Relaxed crystal structures

Ca2YSbO6 (R-3), relaxed in HSE06:
{"group": "R-3", "cell": {"a": 5.752, "c": 13.964}, "sites": [["Ca", "6c", 0, 0, 0.271], ["Y", "3a", 0, 0, 0], ["Sb", "3b", 0, 0, 0.5], ["O", "18f", 0.0333, 0.4165, 0.2505]]}

Ca2YTaO6 (R-3), relaxed in HSE06:
{"group": "R-3", "cell": {"a": 5.754, "c": 14.025}, "sites": [["Ca", "6c", 0, 0, 0.2717], ["Y", "3a", 0, 0, 0], ["Ta", "3b", 0, 0, 0.5], ["O", "18f", 0.0335, 0.4144, 0.2506]]}

CaThO3 (R3c), relaxed in HSE06:
{"group": "R3c", "cell": {"a": 5.978, "c": 15.471}, "sites": [["Ca", "6a", 0, 0, 0.287], ["Th", "6a", 0, 0, 0.0039], ["O", "18b", 0.0494, 0.3702, 0.0673]]}

CaSc2ThO6 (R3), relaxed in HSE06:
{"group": "R3", "cell": {"a": 5.656, "c": 14.286}, "sites": [["Ca", "3a", 0, 0, 0.278], ["Th", "3a", 0, 0, 0.7785], ["Sc", "3a", 0, 0, 0.0017], ["Sc", "3a", 0, 0, 0.5024], ["O", "9b", 0.0662, 0.348, 0.0721], ["O", "9b", 0.6439, 0.9197, 0.5683]]}

CaLu2HfO6 (R3), relaxed in HSE06:
{"group": "R3", "cell": {"a": 5.645, "c": 14.634}, "sites": [["Ca", "3a", 0, 0, 0.285], ["Lu", "3a", 0, 0, 0.7919], ["Hf", "3a", 0, 0, 0.0048], ["Lu", "3a", 0, 0, 0.5064], ["O", "9b", 0.0368, 0.3397, 0.0713], ["O", "9b", 0.6273, 0.9268, 0.5721]]}

CaY2HfO6 (R3), relaxed in HSE06:
{"group": "R3", "cell": {"a": 5.706, "c": 14.715}, "sites": [["Ca", "3a", 0, 0, 0.285], ["Y", "3a", 0, 0, 0.7886], ["Hf", "3a", 0, 0, 0.003], ["Y", "3a", 0, 0, 0.5067], ["O", "9b", 0.0401, 0.3379, 0.0695], ["O", "9b", 0.624, 0.9284, 0.5716]]}

CaY2HfO6 (R3), relaxed in r2SCAN:
{"group": "R3", "cell": {"a": 5.716, "c": 14.686}, "sites": [["Ca", "3a", 0, 0, 0.285], ["Y", "3a", 0, 0, 0.788], ["Hf", "3a", 0, 0, 0.0033], ["Y", "3a", 0, 0, 0.5073], ["O", "9b", 0.0412, 0.3381, 0.0696], ["O", "9b", 0.6236, 0.9289, 0.5719]]}

CaY2HfO6 (R3), relaxed in HSE06:
{"group": "R3", "cell": {"a": 5.678, "c": 14.927}, "sites": [["Y", "3a", 0, 0, 0.287], ["Ca", "3a", 0, 0, 0.7806], ["Hf", "3a", 0, 0, -0.0025], ["Y", "3a", 0, 0, 0.5033], ["O", "9b", 0.0637, 0.3463, 0.0621], ["O", "9b", 0.629, 0.9479, 0.5699]]}

CaLu2HfO6 (R3), relaxed in HSE06:
{"group": "R3", "cell": {"a": 5.616, "c": 14.835}, "sites": [["Lu", "3a", 0, 0, 0.289], ["Ca", "3a", 0, 0, 0.7805], ["Hf", "3a", 0, 0, -0.0023], ["Lu", "3a", 0, 0, 0.5035], ["O", "9b", 0.0671, 0.3494, 0.0628], ["O", "9b", 0.6333, 0.9533, 0.5701]]}

CaY2ThO6 (P-3m1), relaxed in HSE06:
{"group": "P-3m1", "cell": {"a": 3.72, "c": 11.773}, "sites": [["Th", "1a", 0, 0, 0], ["Ca", "1b", 0, 0, 0.5], ["Y", "2d", "1/3", "2/3", 0.2676], ["O", "2d", "1/3", "2/3", 0.0741], ["O", "2c", 0, 0, 0.2169], ["O", "2d", "1/3", "2/3", 0.6087]]}

CaLa2HfO6 (R3), relaxed in HSE06:
{"group": "R3", "cell": {"a": 5.903, "c": 14.822}, "sites": [["La", "3a", 0, 0, 0.28], ["La", "3a", 0, 0, 0.7806], ["Hf", "3a", 0, 0, 0.0041], ["Ca", "3a", 0, 0, 0.5085], ["O", "9b", 0.0596, 0.3326, 0.0706], ["O", "9b", 0.621, 0.9253, 0.5772]]}

CaY2HfO6 (Cmm2), relaxed in HSE06:
{"group": "Cmm2", "cell": {"a": 7.463, "b": 7.482, "c": 5.339}, "sites": [["Hf", "2a", 0, 0, 0], ["Ca", "2b", 0, 0.5, 0.029], ["Y", "4c", 0.25, 0.25, 0.5924], ["O", "4d", 0.2399, 0, 0.8145], ["O", "4e", 0, 0.2479, 0.8031], ["O", "4e", 0, 0.1983, 0.2964]]}

CaY2HfO6 (Cm), relaxed in HSE06:
{"group": "Im", "cell": {"a": 5.669, "b": 5.842, "c": 8.273, "beta": 89.03}, "sites": [["Hf", "2a", 0, 0, 0], ["Y", "2a", 0.0014, 0, 0.5055], ["Y", "2a", 0.5421, 0, 0.2542], ["Ca", "2a", 0.4683, 0, 0.7513], ["O", "2a", 0.1539, 0, 0.239], ["O", "2a", 0.8704, 0, 0.7671], ["O", "4b", 0.2291, 0.2548, 0.9253], ["O", "4b", 0.7504, 0.2341, 0.0843]]}
